Relaxed crystal structures

BaLuCuTe3 (Cmcm), relaxed in r2SCAN+rVV10:
{"group": "Cmcm", "cell": {"a": 4.368, "b": 14.752, "c": 11.191}, "sites": [["Ba", "4c", 0, 0.2497, 0.25], ["Lu", "4a", 0, 0, 0], ["Cu", "4c", 0, 0.5335, 0.25], ["Te", "4c", 0, 0.9313, 0.25], ["Te", "8f", 0, 0.3645, 0.5572]]}

KCuHfTe3 (Cmcm), relaxed in r2SCAN+rVV10:
{"group": "Cmcm", "cell": {"a": 4.105, "b": 15.414, "c": 10.842}, "sites": [["K", "4c", 0, 0.248, 0.25], ["Hf", "4a", 0, 0, 0], ["Cu", "4c", 0, 0.5338, 0.25], ["Te", "4c", 0, 0.9304, 0.25], ["Te", "8f", 0, 0.3724, 0.5525]]}

KCuThTe3 (Cmcm), relaxed in r2SCAN+rVV10:
{"group": "Cmcm", "cell": {"a": 4.407, "b": 15.32, "c": 11.587}, "sites": [["K", "4c", 0, 0.2521, 0.25], ["Th", "4a", 0, 0, 0], ["Cu", "4c", 0, 0.5302, 0.25], ["Te", "4c", 0, 0.9286, 0.25], ["Te", "8f", 0, 0.3656, 0.5691]]}

KCuI4 (Cmcm), relaxed in r2SCAN+rVV10:
{"group": "Cmcm", "cell": {"a": 4.707, "b": 12.415, "c": 15.293}, "sites": [["K", "4c", 0, 0.7998, 0.25], ["I", "4a", 0, 0, 0], ["Cu", "4c", 0, 0.1023, 0.25], ["I", "4c", 0, 0.4953, 0.25], ["I", "8f", 0, 0.2016, 0.1024]]}

BaBiCuTe3 (Cmcm), relaxed in r2SCAN+rVV10:
{"group": "Cmcm", "cell": {"a": 4.497, "b": 14.529, "c": 11.594}, "sites": [["Ba", "4c", 0, 0.2509, 0.25], ["Bi", "4a", 0, 0, 0], ["Cu", "4c", 0, 0.5392, 0.25], ["Te", "4c", 0, 0.9341, 0.25], ["Te", "8f", 0, 0.3581, 0.5585]]}

KCuHfTe2S (Cmcm), relaxed in r2SCAN+rVV10:
{"group": "Cmcm", "cell": {"a": 3.983, "b": 15.175, "c": 10.109}, "sites": [["K", "4c", 0, 0.274, 0.25], ["Hf", "4a", 0, 0, 0], ["Cu", "4c", 0, 0.528, 0.25], ["S", "4c", 0, 0.9488, 0.25], ["Te", "8f", 0, 0.3669, 0.5503]]}

CsCuHfTe2S (Cmcm), relaxed in r2SCAN+rVV10:
{"group": "Cmcm", "cell": {"a": 4.006, "b": 16.657, "c": 10.171}, "sites": [["Cs", "4c", 0, 0.27, 0.25], ["Hf", "4a", 0, 0, 0], ["Cu", "4c", 0, 0.5258, 0.25], ["S", "4c", 0, 0.9543, 0.25], ["Te", "8f", 0, 0.3797, 0.5503]]}
